Relaxed structures: amorphous SiO2/HfO2 with an oxide layer of 50% Li and 50% Rb

Each slab has the added oxide between SiO2 below and HfO2 above. Learned potentials melted, quenched and relaxed it. DFT then relaxed only its middle, for up to 12 steps.

A slab (Hf24Li4O100Rb4Si24), relaxed in r2SCAN:
156
Lattice="10.5 0 0 0 10.5 0 0 0 29" pbc="T T F"
O 9.567 7.525 5.425
O 6.724 8.22 5.404
O 1.742 6.793 5.881
O 4.538 7.1 5.925
Si 8.147 7.855 6.193
Si 5.357 8.448 6.342
Si 0.199 6.823 6.403
O 7.968 3.675 6.573
O 10.166 5.298 6.653
Si 3.17 6.574 6.653
O 4.016 9.436 6.684
O 6.979 1.038 6.866
O 5.403 3.307 6.854
O 3.407 5.007 6.904
O 7.877 6.436 7.037
O 8.493 9.266 6.975
Si 6.842 2.643 7.201
Si 8.683 5.002 7.259
O 6.141 8.973 7.699
Si 7.304 10.127 7.687
Si 4.506 4.257 7.82
O 0.11 7.643 7.805
O 3.148 7.397 8.057
Si 3.329 9.028 8.132
O 1.824 9.548 8.382
O 5.345 5.358 8.733
O 6.963 2.756 8.811
O 3.683 3.305 8.831
O 8.854 4.557 8.832
Si 0.592 8.653 8.969
O 7.638 0.006 9.213
O 4.172 9.455 9.448
O 9.391 1.949 9.459
O 10.077 9.801 9.452
Si 8.329 3.212 9.584
Rb 1.723 1.395 9.846
O 2.623 5.575 9.883
Si 8.992 0.396 9.952
O 0.91 7.631 10.181
Si 3.468 4.247 10.28
Si 5.717 5.892 10.262
O 5.232 7.387 10.303
O 7.204 6.023 10.876
Si 2.027 6.717 10.929
Si 4.42 8.661 10.902
O 4.839 4.718 11.033
O 8.03 3.42 11.122
O 2.603 3.425 11.372
O 3.074 7.821 11.443
O 8.742 0.241 11.515
O 0.047 3.474 11.795
O 8.863 8.058 11.761
O 4.99 9.616 11.97
O 1.528 5.742 12.149
Si 8.076 6.659 12.126
Si 9.025 3.841 12.385
Si 1.43 4.099 12.358
O 9.13 5.481 12.427
Si 9.014 9.494 12.574
Rb 6.12 1.573 12.735
O 10.455 9.849 13.176
O 7.184 6.95 13.458
O 8.511 3.153 13.67
O 7.833 9.469 13.684
O 1.668 3.724 13.879
Rb 4.122 8.997 14.533
O 1.227 1.203 14.576
Si 7.723 8.029 14.605
Si 0.392 10.287 14.746
O 9.187 7.702 15.124
O 5.121 0.996 15.151
Si 1.333 2.721 15.206
Rb 1.179 6.234 15.207
Li 8.197 3.913 15.313
O 1.158 9.029 15.367
Li 7.771 10.303 15.522
O 9.606 0.023 15.686
O 6.692 8.447 15.743
O 10.448 3.271 15.863
O 2.598 2.86 16.17
O 6.934 2.901 16.164
Si 5.961 1.6 16.349
Li 9.082 1.728 16.339
Li 3.408 1.074 16.46
Hf 10.102 8.461 16.944
O 7.005 0.512 17.05
O 4.942 2.209 17.529
O 9.701 6.608 17.485
O 2.011 0.077 17.599
O 4.677 7.65 17.646
O 1.51 5.069 17.715
O 4.711 10.138 17.749
O 8.234 4.704 17.762
O 4.859 4.776 17.841
O 1.407 7.905 17.755
Hf 6.401 8.922 17.782
Hf 10.175 3.938 17.897
O 8.554 9.279 17.961
O 9.075 2.189 18.149
Hf 3.028 3.668 18.131
Hf 6.593 3.673 18.198
Hf 3.109 8.881 18.23
O 1.129 2.723 18.557
O 6.776 7.332 18.996
Hf 8.358 0.621 19.138
Hf 1.524 0.95 19.305
Hf 4.956 0.976 19.325
Hf 4.862 6.262 19.254
Hf 8.568 6.357 19.261
Hf 1.262 6.454 19.317
O 6.692 2.093 19.44
O 3.328 2.165 19.47
O 3.107 7.419 19.636
O 10.219 0.05 19.701
O 10.149 4.88 19.71
O 6.566 10.023 19.657
O 3.156 4.915 19.752
O 6.595 4.942 19.79
O 10.118 7.484 19.823
O 3.187 10.133 19.837
O 1.409 0.806 21.421
O 4.92 0.807 21.418
O 8.414 0.813 21.418
O 1.417 6.055 21.413
O 4.912 6.058 21.415
O 8.413 6.06 21.413
O 1.414 3.526 21.609
O 4.913 3.528 21.605
O 8.414 3.533 21.613
O 1.412 8.778 21.61
O 4.913 8.78 21.615
O 8.412 8.783 21.609
Hf 3.164 4.644 21.896
Hf 6.662 4.646 21.895
Hf 10.165 4.644 21.896
Hf 3.162 9.892 21.901
Hf 6.663 9.898 21.903
Hf 10.162 9.898 21.902
Hf 1.413 2.059 23.004
Hf 4.914 2.061 23
Hf 8.413 2.06 23.004
Hf 1.412 7.306 22.999
Hf 4.912 7.307 23.002
Hf 8.412 7.31 22.997
O 3.165 0.763 23.37
O 6.667 0.765 23.378
O 10.16 0.764 23.379
O 3.164 3.205 23.426
O 6.661 3.208 23.425
O 10.164 3.207 23.427
O 3.163 6.011 23.371
O 6.662 6.014 23.37
O 10.165 6.014 23.367
O 3.16 8.454 23.429
O 6.663 8.456 23.428
O 10.161 8.455 23.426

A slab (Hf24Li4O100Rb4Si24), relaxed in r2SCAN:
156
Lattice="10.5 0 0 0 10.5 0 0 0 28" pbc="T T F"
O 8.241 4.316 5.007
O 5.349 4.508 5.14
O 0.232 5.026 5.127
O 10.277 2.437 5.529
O 2.716 5.594 5.541
O 0.695 7.567 5.597
Si 9.689 3.949 5.713
Si 6.854 4.629 5.822
O 0.072 10.287 5.775
Si 1.188 6.043 5.944
O 8.18 1.117 5.969
O 2.595 9.152 5.956
Si 3.985 4.705 6.066
O 5.634 1.477 6.189
Si 9.772 1.103 6.327
O 3.477 3.138 6.304
O 6.851 6.189 6.332
Si 0.996 9.025 6.264
O 5.046 8.304 6.769
Si 7.044 1.832 6.884
Si 4.295 1.884 7.001
O 6.988 3.467 6.974
Si 3.743 9.258 7.105
O 3.729 0.395 7.319
O 9.613 4.097 7.34
O 4.532 5.652 7.316
Si 5.669 6.847 7.271
O 0.929 5.877 7.555
O 0.747 9.041 7.874
O 9.845 1.242 7.979
O 7.288 1.22 8.38
O 4.702 2.615 8.386
Si 10.188 5.199 8.379
O 3.22 8.6 8.498
O 8.946 6.193 8.663
O 6.398 7.083 8.696
Si 8.738 1.213 9.147
Si 1.723 8.808 9.158
O 0.363 4.454 9.576
Si 7.607 6.383 9.572
Si 4.101 2.762 9.906
O 8.786 2.565 10.006
O 7.015 4.953 10.014
O 1.482 7.465 10.022
O 1.635 10.129 10.058
O 2.904 3.803 10.159
Rb 5.51 9.645 10.238
O 8.876 10.455 10.184
O 3.624 1.258 10.316
O 1.177 2.176 10.743
O 5.43 3.02 10.812
Si 1.248 3.885 10.809
Si 2.147 0.904 10.943
O 7.892 7.263 10.913
O 3.818 6.801 11.228
Si 6.424 4.179 11.302
Si 2.182 6.813 11.357
Si 9.005 2.842 11.577
O 1.639 5.321 11.649
Si 9.061 10.335 11.83
O 10.295 3.737 11.891
O 7.671 3.59 12.152
O 5.618 5.141 12.304
O 7.778 9.426 12.347
O 8.896 1.386 12.363
Si 7.472 7.799 12.423
O 2.323 0.51 12.467
Si 4.774 6.517 12.522
O 5.837 7.767 12.494
O 10.348 9.715 12.484
O 1.882 7.82 12.583
O 8.101 6.97 13.643
Hf 1.569 9.49 13.591
O 4.03 6.323 13.917
Rb 0.306 6.197 14.053
Rb 10.074 3.172 14.463
O 3.419 9.756 14.531
Rb 6.849 0.662 14.568
O 4.329 2.393 14.662
Hf 3.975 4.38 14.925
O 2.102 4.421 14.953
Li 4.271 7.913 15.118
O 1.239 1.026 15.185
O 0.911 8.651 15.284
Hf 3.315 0.931 15.494
O 5.962 5.321 15.59
Hf 7.633 6.537 15.656
O 6.651 8.376 15.691
O 8.691 4.865 16.319
Si 0.686 1.319 16.735
Li 1.9 4.907 16.751
O 9.227 7.503 16.798
O 4.522 0.096 16.937
O 3.875 4.233 16.924
O 10.474 2.746 16.966
O 4.422 7.54 17.023
O 10.255 0.054 17.182
Hf 0.55 8.4 17.174
O 7.152 0.443 17.4
O 2.186 1.323 17.426
Hf 5.932 9.043 17.405
Hf 5.62 5.033 17.587
O 1.615 6.686 17.566
O 6.889 6.606 17.731
O 6.898 3.584 18.021
Hf 8.922 3.764 18.05
Li 6.036 1.867 18.085
O 2.097 9.135 18.303
Hf 8.657 0.086 18.611
Hf 3.238 7.333 18.562
Hf 3.392 0.224 18.695
Hf 8.512 7.227 18.715
O 7.331 8.905 18.838
Li 3.492 3.565 18.922
O 9.488 5.418 19.05
O 4.437 1.882 19.136
O 9.287 1.935 19.09
O 4.383 5.6 19.11
O 9.853 8.81 19.059
O 4.539 9.029 19.133
O 3.197 0.196 20.777
O 8.447 0.199 20.779
O 3.199 3.703 20.778
O 8.448 3.696 20.779
O 3.198 7.198 20.778
O 8.447 7.2 20.778
O 0.474 0.196 20.975
O 5.727 0.199 20.975
O 0.478 3.697 20.975
O 5.726 3.698 20.976
O 0.476 7.194 20.975
O 5.726 7.199 20.974
Hf 4.615 1.947 21.259
Hf 9.863 1.948 21.261
Hf 4.613 5.449 21.262
Hf 9.863 5.445 21.262
Hf 4.613 8.949 21.261
Hf 9.862 8.945 21.261
Hf 1.949 0.196 22.362
Hf 7.201 0.198 22.366
Hf 1.951 3.697 22.365
Hf 7.2 3.697 22.365
Hf 1.95 7.195 22.365
Hf 7.199 7.198 22.364
O 3.247 1.949 22.73
O 8.497 1.951 22.736
O 8.494 5.448 22.733
O 3.246 5.451 22.737
O 3.247 8.947 22.735
O 8.498 8.948 22.737
O 0.805 1.947 22.788
O 6.055 1.947 22.79
O 0.803 5.446 22.791
O 6.053 5.449 22.789
O 0.806 8.946 22.785
O 6.056 8.95 22.788

A slab (Hf24Li4O100Rb4Si24), relaxed in r2SCAN:
156
Lattice="10.5 0 0 0 10.5 0 0 0 29" pbc="T T F"
O 3.003 5.303 5.479
O 2.218 7.992 5.512
O 0.328 6.162 5.712
O 0.389 10.054 5.749
O 3.007 0.001 6.042
O 3.948 2.685 6.032
Si 1.937 6.441 6.017
O 8.006 0.011 6.17
O 9.13 8.247 6.238
Si 4.059 4.326 6.325
O 5.602 4.932 6.259
Si 1.809 9.397 6.274
O 8.254 5.712 6.476
Si 9.46 9.825 6.533
Si 9.542 6.713 6.59
Si 3.913 1.186 6.751
O 5.473 0.71 6.907
Si 6.841 5.403 7.256
Si 6.946 0.243 7.413
O 2.064 6.485 7.642
O 3.537 4.511 7.805
O 1.465 8.93 7.837
O 9.767 10.467 8.023
O 6.519 6.773 8.079
O 10.076 6.903 8.116
O 3.166 1.264 8.197
O 7.048 4.171 8.311
O 6.835 9.361 8.283
O 7.665 1.368 8.364
Si 1.074 7.456 8.477
Si 9.141 1.09 9.039
Si 6.793 7.977 9.138
O 10.055 2.446 9.275
Si 3.668 3.888 9.308
O 2.079 3.804 9.62
Si 3.489 1.062 9.758
Si 6.57 4.347 9.877
O 4.966 4.764 9.887
O 4.188 2.506 10.019
Si 0.592 3.39 10.147
O 1.159 7.264 10.077
O 5.405 7.982 10.058
O 4.55 10.421 10.071
O 7.978 8.194 10.243
O 10.413 4.836 10.291
O 8.921 0.456 10.488
O 2.079 0.797 10.501
O 7.397 5.578 10.545
O 6.92 3.1 10.866
Si 0.588 6.095 11.125
Si 4.882 9.186 11.078
O 0.831 2.744 11.623
O 9.678 6.617 11.809
Si 7.598 8.612 11.795
Si 8.222 5.932 11.915
O 6.292 9.557 11.866
Si 1.544 1.291 11.97
Si 9.153 0.492 12.07
O 1.658 5.802 12.232
Rb 4.369 6.138 12.172
O 3.805 8.88 12.181
O 0.218 0.449 12.438
Si 7.381 3.067 12.434
O 7.363 7.18 12.55
O 8.693 9.515 12.586
O 8.385 1.795 12.687
O 8.243 4.487 12.734
O 2.628 1.247 13.09
Rb 1.092 8.516 13.316
O 6.183 3.074 13.488
Li 3.816 10.394 13.667
Rb 2.035 3.719 14.05
O 5.599 6.43 14.576
Li 8.898 4.391 14.707
Li 5.61 8.44 14.775
O 8.801 6.32 14.933
O 4.151 9.37 15.399
O 4.866 1.309 15.451
Hf 5.655 3.085 15.464
Rb 3.099 6.835 15.462
O 0.239 4.828 15.848
Hf 6.942 6.331 15.825
O 4.061 4.073 15.935
O 7.427 4.133 15.97
Si 10.035 6.329 15.973
O 0.527 7.546 15.971
O 6.894 8.271 16.236
Si 4.358 0.08 16.417
O 3.01 0.459 17.265
O 8.521 0.673 17.353
Li 0.511 8.811 17.387
O 5.607 0.013 17.547
O 9.308 5.968 17.503
O 5.755 2.933 17.614
O 5.97 5.636 17.576
O 2.352 5.521 17.699
Hf 7.521 9.466 17.724
Hf 0.561 4.375 17.844
O 9.302 8.672 17.931
O 1.956 2.972 18.033
Hf 3.833 4.02 17.978
Hf 7.522 4.037 18.119
O 9.465 3.197 18.173
O 4.053 7.775 18.831
Hf 2.456 1.156 19.066
Hf 9.099 1.357 19.081
Hf 5.685 1.353 19.18
Hf 5.705 6.764 19.231
Hf 9.349 7.147 19.195
O 0.79 7.908 19.154
O 7.306 7.925 19.169
O 4.011 2.541 19.348
Hf 2.383 6.806 19.252
O 0.511 0.581 19.449
O 7.389 2.564 19.459
O 7.465 0.053 19.632
O 4.103 5.276 19.631
O 0.479 5.355 19.607
O 7.569 5.371 19.627
O 4.051 0.086 19.742
O 2.274 1.269 21.304
O 5.771 1.269 21.3
O 9.272 1.271 21.301
O 2.275 6.516 21.287
O 5.778 6.52 21.286
O 9.281 6.517 21.285
O 2.278 3.987 21.487
O 5.776 3.99 21.479
O 9.276 3.989 21.485
O 2.276 9.241 21.491
O 5.775 9.243 21.495
O 9.277 9.243 21.489
Hf 0.528 5.104 21.767
Hf 4.026 5.106 21.766
Hf 7.527 5.107 21.765
Hf 0.526 10.357 21.783
Hf 4.025 10.358 21.787
Hf 7.527 10.358 21.784
Hf 2.277 2.522 22.885
Hf 5.775 2.525 22.881
Hf 9.274 2.523 22.883
Hf 2.276 7.765 22.875
Hf 5.777 7.767 22.877
Hf 9.278 7.766 22.873
O 0.526 6.468 23.243
O 4.03 6.473 23.238
O 7.529 6.474 23.238
O 0.522 1.224 23.258
O 4.027 1.227 23.261
O 7.524 1.229 23.256
O 0.526 3.667 23.301
O 4.027 3.671 23.301
O 7.523 3.673 23.299
O 0.526 8.91 23.305
O 4.023 8.914 23.31
O 7.529 8.915 23.305

A slab (Hf24Li4O100Rb4Si24), relaxed in r2SCAN:
156
Lattice="10.5 0 0 0 10.5 0 0 0 28" pbc="T T F"
O 2.867 2.865 5.142
O 5.545 3.432 5.109
O 0.218 3.483 5.104
O 0.972 0.906 5.241
O 7.656 1.917 5.178
O 0.403 8.743 5.298
O 8.999 10.304 5.297
O 10.279 6.094 5.415
O 8.203 4.44 5.513
Si 1.363 2.436 5.631
Si 7.058 3.302 5.726
O 2.228 7.192 5.827
Si 0.024 10.211 5.819
Si 9.795 4.607 5.865
Si 7.805 0.562 6.042
Si 4.264 2.882 5.988
Si 0.621 7.326 6.038
O 6.435 10.212 6.038
O 4.045 9.175 6.288
O 4.459 1.349 6.517
Si 3.308 7.849 6.836
Si 5.028 10.358 6.821
O 4.31 6.599 7.126
O 4.238 3.925 7.246
O 1.403 2.57 7.252
O 6.815 3.069 7.296
O 10.083 4.404 7.476
O 0.079 10.281 7.456
O 8.265 0.832 7.587
O 0.199 7.421 7.622
O 2.075 5.135 7.657
Si 3.682 5.298 7.879
Si 1.043 3.939 8.052
O 2.537 8.238 8.225
O 5.268 10.115 8.4
Si 9.358 0.05 8.509
Si 6.598 3.364 8.814
Si 1.161 7.668 8.899
O 8.678 9.173 8.959
O 6.53 4.949 9.136
O 5.338 2.586 9.46
O 3.947 5.645 9.45
O 7.907 2.833 9.599
O 0.691 3.399 9.564
O 10.014 0.942 9.731
O 1.306 6.287 9.794
O 7.838 6.963 10.035
O 0.659 8.716 10.024
Si 5.239 9.698 9.957
O 4.417 8.316 10.145
Si 8.048 8.535 10.283
Si 6.952 5.712 10.498
Si 0.15 2.209 10.57
Si 4.278 6.762 10.588
O 6.702 9.371 10.592
O 4.739 0.452 10.882
Si 5.093 2.047 10.972
Si 7.908 3.064 11.191
O 5.658 6.278 11.294
Si 1.615 6.066 11.384
O 7.716 4.666 11.493
O 1.391 1.989 11.602
O 9.391 2.602 11.627
O 3.881 2.879 11.604
Si 0.155 8.58 11.583
O 9.011 8.699 11.555
O 3.094 6.717 11.689
O 6.569 2.267 11.762
O 1.703 4.558 11.92
O 0.494 7.003 12.108
Si 2.395 3.097 12.349
O 0.725 9.558 12.638
Rb 7.629 10.434 13.41
O 2.623 2.964 13.888
Li 0.552 8.253 13.954
Rb 2.458 0.119 14.22
Rb 8.705 5.615 14.787
Rb 3.834 6.412 14.758
O 9.549 8.157 15.18
O 1.805 8.052 15.263
O 6.344 8.091 15.425
O 5.851 0.626 15.481
Li 7.966 9.072 15.606
Li 3.434 2.943 15.672
Li 5.087 9.486 15.715
Hf 0.398 8.136 16.599
O 4.904 3.021 17.03
O 2.463 5.567 17.056
O 10.325 6.077 17.103
O 10.098 10.09 17.12
O 2.216 2.695 17.248
O 10.17 2.755 17.209
O 7.442 2.877 17.233
O 2.185 10.148 17.151
Hf 6.233 1.178 17.263
O 7.553 6.062 17.285
O 7.417 9.765 17.313
Hf 6.362 7.849 17.383
Hf 0.893 4.409 17.647
O 5.033 6.285 17.573
O 4.753 8.986 17.608
Hf 0.839 1.088 17.716
Hf 6.153 4.51 17.81
O 4.665 0.96 18.586
Hf 3.604 2.7 18.739
Hf 3.39 6.072 18.729
O 9.952 8.049 18.703
Hf 3.332 9.781 18.693
Hf 8.796 2.734 18.804
Hf 8.952 6.282 18.77
Hf 8.82 9.792 18.772
O 9.955 4.495 19.088
O 9.979 1.032 19.183
O 7.45 1.054 19.201
O 4.692 4.398 19.18
O 2.527 7.908 19.152
O 7.444 7.934 19.246
O 2.189 1.054 19.312
O 2.138 4.432 19.296
O 7.439 4.432 19.327
O 3.377 2.722 20.921
O 8.628 2.723 20.923
O 3.38 6.224 20.923
O 8.63 6.223 20.924
O 3.379 9.722 20.924
O 8.629 9.722 20.923
O 0.851 2.721 21.117
O 6.101 2.72 21.117
O 0.85 6.219 21.118
O 6.102 6.219 21.119
O 0.851 9.718 21.119
O 6.101 9.72 21.118
Hf 1.964 0.97 21.406
Hf 7.215 0.97 21.405
Hf 1.964 4.469 21.406
Hf 7.216 4.469 21.407
Hf 1.966 7.969 21.408
Hf 7.215 7.971 21.407
Hf 4.628 2.718 22.507
Hf 9.879 2.718 22.507
Hf 4.63 6.218 22.508
Hf 9.879 6.218 22.509
Hf 4.629 9.718 22.507
Hf 9.879 9.717 22.508
O 0.524 0.968 22.929
O 3.332 0.973 22.879
O 5.774 0.968 22.929
O 8.583 0.972 22.88
O 0.525 4.468 22.932
O 3.333 4.472 22.878
O 5.775 4.468 22.931
O 8.583 4.472 22.881
O 0.524 7.966 22.931
O 3.332 7.972 22.882
O 5.774 7.968 22.93
O 8.582 7.973 22.883

A slab (Hf24Li4O100Rb4Si24), relaxed in r2SCAN:
156
Lattice="10.5 0 0 0 10.5 0 0 0 28" pbc="T T F"
O 1.528 5.65 5.051
O 10.086 7.745 5.15
O 7.409 8.107 5.238
O 4.692 8.739 5.191
O 2.846 0.21 5.299
O 0.362 1.265 5.326
O 2.357 2.89 5.252
O 3.949 4.829 5.676
Si 0.961 7.053 5.732
O 2.122 8.178 5.67
O 8.904 10.155 5.72
Si 1.901 1.433 5.814
Si 2.369 4.428 5.806
Si 8.849 8.543 5.871
Si 3.306 9.261 5.898
O 8.444 2.309 5.951
O 6.804 4.389 5.964
Si 5.981 8.136 6.002
Si 9.491 1.085 6.171
Si 5.364 5.053 6.445
O 5.612 6.641 6.485
Si 8.04 3.655 6.775
O 9.398 4.539 7.027
O 0.579 6.617 7.249
O 1.598 4.3 7.261
O 6.166 9.104 7.31
O 1.927 1.31 7.447
O 8.875 8.168 7.445
O 3.611 9.394 7.497
O 9.86 1.13 7.759
Si 0.256 5.11 7.765
O 5.057 4.369 7.876
O 7.438 3.297 8.252
Si 4.966 9.235 8.389
Si 0.757 1.27 8.563
Si 6.074 3.829 8.981
Si 8.765 8.368 9.049
O 5.099 7.853 9.275
O 5.085 0.016 9.365
O 0.893 2.607 9.407
O 0.228 5.314 9.373
O 1.064 10.464 9.477
O 10.327 8.178 9.557
O 7.93 7.162 9.693
O 8.337 9.823 9.75
O 5.49 2.586 9.828
O 6.171 5.161 9.909
Si 5.507 6.639 10.302
Si 4.749 1.24 10.368
O 2.975 3.951 10.424
O 3.135 1.436 10.498
Si 2.05 2.661 10.533
Si 0.622 9.287 10.486
O 4.039 6.304 10.904
Hf 0.206 6.406 11.094
O 1.587 8.273 11.248
Si 8.602 10.387 11.293
O 8.875 5.368 11.357
Si 8.009 6.767 11.4
O 8.887 1.548 11.451
Li 3.424 8.093 11.541
Si 3.308 5.028 11.609
O 6.412 7.003 11.593
O 10.179 10.022 11.601
O 5.337 1.053 11.871
O 1.098 2.515 11.85
O 1.849 5.625 11.922
O 9.169 7.773 11.877
Rb 6.651 3.48 12.312
O 4.704 9.062 12.299
O 7.359 10.026 12.265
Si 10.086 2.166 12.399
Si 5.744 10.149 12.723
O 3.983 4.397 12.877
O 9.466 3.552 13.046
O 10.397 6.03 13.402
Si 9.059 5.175 13.539
O 7.685 5.979 13.51
Li 1.52 5.126 13.688
O 10.416 1.413 13.793
Rb 3.204 1.849 13.835
Rb 0.622 8.833 14.065
O 5.633 10.483 14.337
Li 7.988 7.704 14.648
O 8.953 4.466 15.105
Hf 10.275 2.872 15.213
O 1.449 3.878 15.157
Rb 5.382 5.337 15.155
O 8.79 9.297 15.264
Hf 5.365 10.465 16.335
O 3.726 1.13 16.535
O 10.302 1.241 16.502
O 7.083 1.291 16.533
O 7.469 6.707 16.522
O 3.207 6.14 16.56
O 0.124 6.391 16.728
Hf 8.627 10.345 16.793
O 4.215 8.928 16.919
Hf 1.651 5.007 16.979
Hf 8.805 5.309 17.005
O 10.305 3.769 17.202
O 6.798 9.396 17.351
Li 2.58 10.193 17.381
O 5.188 3.378 17.819
O 7.809 3.99 17.949
Hf 3.529 7.44 18.046
O 1.814 8.665 17.98
O 2.089 3.428 18.109
O 9.166 8.907 18.135
Hf 3.706 2.208 18.243
Hf 7.187 7.679 18.239
Hf 0.255 2.113 18.313
Hf 6.882 2.345 18.265
Hf 0.202 7.668 18.337
O 1.852 0.959 18.738
O 8.871 1.253 18.725
O 5.397 6.791 18.656
O 5.322 0.934 18.756
O 1.802 6.18 18.767
O 8.87 6.392 18.78
O 0.108 2.255 20.397
O 3.609 2.254 20.399
O 7.111 2.257 20.398
O 0.111 7.504 20.396
O 3.61 7.504 20.393
O 7.109 7.506 20.396
O 0.114 4.978 20.592
O 3.612 4.977 20.593
O 7.112 4.979 20.591
O 0.116 10.229 20.594
O 3.612 10.227 20.594
O 7.112 10.229 20.593
Hf 1.865 0.843 20.884
Hf 5.362 0.843 20.883
Hf 8.864 0.842 20.881
Hf 1.863 6.092 20.88
Hf 5.362 6.093 20.879
Hf 8.863 6.093 20.878
Hf 0.112 3.506 21.981
Hf 3.612 3.507 21.983
Hf 7.112 3.507 21.981
Hf 0.113 8.756 21.98
Hf 3.612 8.755 21.98
Hf 7.111 8.757 21.98
O 1.86 2.215 22.353
O 5.362 2.214 22.353
O 8.862 2.211 22.353
O 1.863 4.655 22.41
O 5.363 4.655 22.407
O 8.862 4.652 22.404
O 1.864 7.464 22.35
O 5.36 7.463 22.35
O 8.861 7.461 22.351
O 1.863 9.905 22.412
O 5.362 9.904 22.409
O 8.863 9.901 22.404

A slab (Hf24Li4O100Rb4Si24), relaxed in r2SCAN:
156
Lattice="10.5 0 0 0 10.5 0 0 0 29" pbc="T T F"
O 2.8 1.732 5.452
O 3.78 4.45 5.545
O 2.109 9.531 5.685
O 5.702 6.305 5.8
O 2.849 6.98 5.877
Si 3.501 2.99 6.235
Si 4.111 5.93 6.196
O 8.087 7.658 6.271
Si 2.239 0.499 6.383
Si 1.842 8.138 6.526
O 0.204 7.961 6.583
O 4.866 2.257 6.725
O 8.111 5.045 6.673
Si 7.133 6.383 6.673
O 0.777 1.049 6.81
O 9.102 10.183 6.788
Si 9.228 8.556 7.04
O 8.94 2.442 7.098
Si 9.775 1.052 7.397
O 2.535 3.349 7.499
O 3.264 0.193 7.664
Si 8.142 3.76 7.698
O 4.159 5.885 7.82
O 6.579 3.515 7.976
O 2.259 8.384 8.095
Si 5.511 2.351 8.199
O 6.653 6.576 8.215
O 4.837 8.443 8.229
O 8.918 8.432 8.631
Si 3.508 9.333 8.558
Si 5.133 6.892 8.663
O 6.283 1.079 8.845
O 9.939 0.973 9.017
Si 2.794 3.078 9.068
O 8.663 4.085 9.209
O 4.367 2.756 9.268
O 1.865 1.784 9.578
O 2.494 4.261 10.052
O 3.696 9.666 10.144
Si 0.413 1.51 10.229
O 5.008 6.639 10.229
Si 8.553 8.682 10.165
Si 6.869 0.897 10.342
O 7.824 10.114 10.416
Si 8.715 3.467 10.71
O 7.558 7.504 10.684
Rb 0.826 6.124 10.757
O 7.572 2.276 10.863
O 10.19 2.839 10.873
O 9.953 8.594 10.914
O 5.604 0.608 11.334
Si 6.118 7.137 11.304
O 0.428 0.453 11.429
Si 4.593 9.831 11.502
O 8.476 4.663 11.784
O 5.506 8.518 11.894
Rb 4.418 3.508 12.06
Si 0.176 9.475 12.113
O 1.654 8.794 12.203
O 6.208 5.885 12.321
O 3.776 10.061 12.855
Si 7.582 5.268 13.046
O 9.806 9.397 13.41
O 0.635 6.461 13.533
Si 2.633 9.002 13.498
Rb 7.733 0.547 13.811
O 8.095 6.6 13.82
O 3.398 7.553 13.772
O 7.245 4.056 14.008
Li 9.792 7.601 14.036
Li 5.19 8.163 14.028
Hf 2.057 6.172 14.627
O 2.013 9.643 14.773
O 6.733 8.712 14.899
Si 7.505 7.349 15.246
O 1.6 4.262 15.303
O 5.966 2.19 15.551
Rb 2.503 1.487 15.945
O 8.851 1.988 15.856
Hf 7.628 3.489 15.943
O 6.376 6.397 15.94
O 9.452 4.657 16.041
Li 0.827 9.051 16.019
O 8.881 7.423 16.105
O 1.643 7.136 16.218
Si 0.425 4.078 16.394
Li 6.24 9.681 16.55
Si 5.515 1.972 17.105
O 0.433 2.721 17.271
O 4.818 0.512 17.422
O 4.458 3.142 17.429
O 7.827 10.222 17.504
O 0.349 10.387 17.465
Hf 9.276 1.159 17.653
O 7.049 2.313 17.729
O 7.489 4.859 17.66
O 0.725 5.111 17.696
O 4.02 5.83 17.819
Hf 9.297 6.287 17.827
Hf 5.955 6.479 17.957
Hf 2.194 6.669 18.131
O 5.528 8.44 18.312
O 0.222 7.591 18.581
O 2.699 8.498 18.625
O 7.81 7.372 18.665
Hf 4.184 9.894 19.078
O 9.259 2.569 19.208
Hf 4.037 3.976 19.232
Hf 7.493 9.307 19.203
Hf 0.774 9.471 19.18
O 2.345 2.925 19.337
Hf 0.566 3.716 19.319
Hf 7.386 3.662 19.374
O 9.388 5.2 19.63
O 9.35 10.293 19.649
O 2.375 0.164 19.725
O 5.899 5.399 19.684
O 5.955 -0.001 19.804
O 5.65 2.872 19.756
O 2.263 5.444 19.755
O 0.604 4.152 21.374
O 4.105 4.151 21.37
O 7.605 4.15 21.372
O 0.604 9.402 21.37
O 4.105 9.4 21.371
O 7.604 9.4 21.372
O 0.605 1.428 21.568
O 4.105 1.427 21.567
O 7.605 1.428 21.568
O 0.606 6.679 21.564
O 4.105 6.678 21.568
O 7.606 6.677 21.568
Hf 2.354 0.315 21.853
Hf 5.855 0.315 21.855
Hf 9.354 0.316 21.855
Hf 2.354 5.565 21.856
Hf 5.855 5.565 21.856
Hf 9.356 5.565 21.855
Hf 0.605 2.901 22.956
Hf 4.105 2.901 22.954
Hf 7.605 2.902 22.956
Hf 7.607 8.15 22.955
Hf 0.605 8.15 22.954
Hf 4.106 8.151 22.955
O 2.358 4.196 23.328
O 5.851 4.196 23.329
O 9.352 4.197 23.33
O 2.353 9.446 23.326
O 5.854 9.445 23.328
O 9.354 9.445 23.328
O 2.354 1.754 23.378
O 5.855 1.755 23.38
O 9.355 1.756 23.38
O 2.354 7.005 23.38
O 5.856 7.005 23.38
O 9.358 7.005 23.38
